Relaxed structures from a DFT study of SiI adsorbed on Si-terminated C49-TiSi2(021) (axes a < c < b)

They can include metastable forms and reference structures, such as a clean host or a free molecule. Learned potentials proposed many of the starting structures, and made any amorphous part.

A slab (ISi61Ti30), relaxed in rev-vdW-DF2 with the first 50 atoms held:
92
Lattice="11.7086 0 0 -1.6479 11.592 0 0 0 25" pbc="T T F"
Si 1.822 2.099 6
Si 10.859 4.418 6
Si 8.188 6.736 6
Si 5.517 9.055 6
Si 2.845 11.373 6
Si 8.806 2.053 6.371
Si 6.135 4.371 6.371
Si 3.464 6.689 6.371
Si 0.793 9.008 6.371
Si 9.83 11.326 6.371
Ti 7.108 0.096 7.026
Ti 4.437 2.414 7.026
Ti 1.766 4.732 7.026
Ti -0.906 7.051 7.026
Ti 8.132 9.369 7.026
Ti 11.299 2.226 7.299
Ti 8.627 4.544 7.299
Ti 5.956 6.863 7.299
Ti 3.285 9.181 7.299
Ti 0.614 11.499 7.299
Si 9.6 0.269 7.954
Si 6.929 2.587 7.954
Si 4.258 4.906 7.954
Si 1.586 7.224 7.954
Si -1.085 9.543 7.954
Si 4.876 0.222 8.325
Si 2.205 2.541 8.325
Si -0.466 4.859 8.325
Si 8.571 7.177 8.325
Si 5.9 9.496 8.325
Si 0.732 0.844 9.162
Si 9.77 3.162 9.162
Si 7.098 5.481 9.162
Si 4.427 7.799 9.162
Si 1.756 10.117 9.162
Si 7.717 0.797 9.533
Si 5.045 3.115 9.533
Si 2.374 5.434 9.533
Si -0.297 7.752 9.533
Si 8.74 10.07 9.533
Ti 3.347 1.158 10.188
Ti 0.676 3.477 10.188
Ti 9.713 5.795 10.188
Ti 7.042 8.114 10.188
Ti 4.371 10.432 10.188
Ti 10.209 0.97 10.46
Ti 7.538 3.289 10.46
Ti 4.866 5.607 10.46
Ti 2.195 7.926 10.46
Ti -0.476 10.244 10.46
Si 5.831 1.358 11.102
Si 3.169 3.651 11.136
Si 0.497 5.969 11.133
Si 9.535 8.288 11.136
Si 6.89 10.601 11.102
Si 1.147 1.317 11.521
Si 10.183 3.639 11.526
Si 7.508 5.957 11.521
Si 4.823 8.243 11.5
Si 2.14 10.572 11.5
Si 8.714 1.946 12.342
Si 6.04 4.271 12.33
Si 3.361 6.568 12.331
Si 0.687 8.889 12.331
Si 9.744 11.218 12.33
Si 4.956 11.106 12.628
Si 3.924 1.841 12.837
Si 1.245 4.132 12.806
Si 10.282 6.451 12.806
Si 7.637 8.781 12.837
Ti 3.244 9.134 13.334
Ti 11.243 2.155 13.363
Ti 8.566 4.479 13.363
Ti 5.908 6.808 13.384
Ti 0.566 11.444 13.384
Ti 6.456 2.04 13.54
Ti 7.477 11.316 13.54
Ti 3.783 4.357 13.611
Ti 1.111 6.677 13.607
Ti 10.147 8.995 13.611
Si 4.842 0.031 14.28
Si 5.716 9.435 14.28
Si 2.116 2.446 14.373
Si -0.547 4.766 14.368
Si 8.49 7.076 14.373
Si 8.897 2.157 14.707
Si 6.195 4.449 14.652
Si 3.527 6.772 14.652
Si 0.866 9.082 14.652
Si 9.899 11.396 14.652
Si 7.148 0.142 15.302
I 7.309 0.328 17.782

A slab (ISi61Ti30), relaxed in rev-vdW-DF2 with the first 50 atoms held:
92
Lattice="11.7086 0 0 -1.6479 11.592 0 0 0 25" pbc="T T F"
Si 1.822 2.099 6
Si 10.859 4.418 6
Si 8.188 6.736 6
Si 5.517 9.055 6
Si 2.845 11.373 6
Si 8.806 2.053 6.371
Si 6.135 4.371 6.371
Si 3.464 6.689 6.371
Si 0.793 9.008 6.371
Si 9.83 11.326 6.371
Ti 7.108 0.096 7.026
Ti 4.437 2.414 7.026
Ti 1.766 4.732 7.026
Ti -0.906 7.051 7.026
Ti 8.132 9.369 7.026
Ti 11.299 2.226 7.299
Ti 8.627 4.544 7.299
Ti 5.956 6.863 7.299
Ti 3.285 9.181 7.299
Ti 0.614 11.499 7.299
Si 9.6 0.269 7.954
Si 6.929 2.587 7.954
Si 4.258 4.906 7.954
Si 1.586 7.224 7.954
Si -1.085 9.543 7.954
Si 4.876 0.222 8.325
Si 2.205 2.541 8.325
Si -0.466 4.859 8.325
Si 8.571 7.177 8.325
Si 5.9 9.496 8.325
Si 0.732 0.844 9.162
Si 9.77 3.162 9.162
Si 7.098 5.481 9.162
Si 4.427 7.799 9.162
Si 1.756 10.117 9.162
Si 7.717 0.797 9.533
Si 5.045 3.115 9.533
Si 2.374 5.434 9.533
Si -0.297 7.752 9.533
Si 8.74 10.07 9.533
Ti 3.347 1.158 10.188
Ti 0.676 3.477 10.188
Ti 9.713 5.795 10.188
Ti 7.042 8.114 10.188
Ti 4.371 10.432 10.188
Ti 10.209 0.97 10.46
Ti 7.538 3.289 10.46
Ti 4.866 5.607 10.46
Ti 2.195 7.926 10.46
Ti -0.476 10.244 10.46
Si 5.862 1.332 11.117
Si 3.17 3.655 11.144
Si 0.502 5.976 11.129
Si 9.535 8.288 11.126
Si 6.864 10.606 11.128
Si 1.134 1.312 11.518
Si 10.183 3.642 11.508
Si 7.524 5.966 11.517
Si 4.847 8.287 11.517
Si 2.168 10.604 11.519
Si 8.718 1.946 12.322
Si 6.061 4.269 12.32
Si 3.373 6.598 12.318
Si 0.703 8.915 12.328
Si 9.747 11.241 12.387
Si 3.993 1.797 12.755
Si 1.244 4.171 12.794
Si 10.295 6.458 12.79
Si 7.622 8.775 12.788
Si 4.944 11.093 12.8
Ti 8.593 4.483 13.343
Ti 5.916 6.814 13.335
Ti 3.233 9.133 13.342
Ti 11.234 2.206 13.365
Ti 0.579 11.468 13.382
Ti 6.479 2.044 13.612
Ti 3.831 4.411 13.586
Ti 1.115 6.696 13.62
Ti 10.151 8.97 13.573
Ti 7.462 11.305 13.573
Si 2.29 2.515 14.286
Si 8.491 7.071 14.341
Si 5.816 9.393 14.342
Si 4.825 0.118 14.366
Si -0.567 4.791 14.358
Si 8.902 2.108 14.643
Si 6.234 4.464 14.636
Si 3.547 6.799 14.63
Si 0.845 9.109 14.649
Si 9.843 11.267 14.751
Si 0.748 1.565 15.62
I 0.82 1.801 18.076
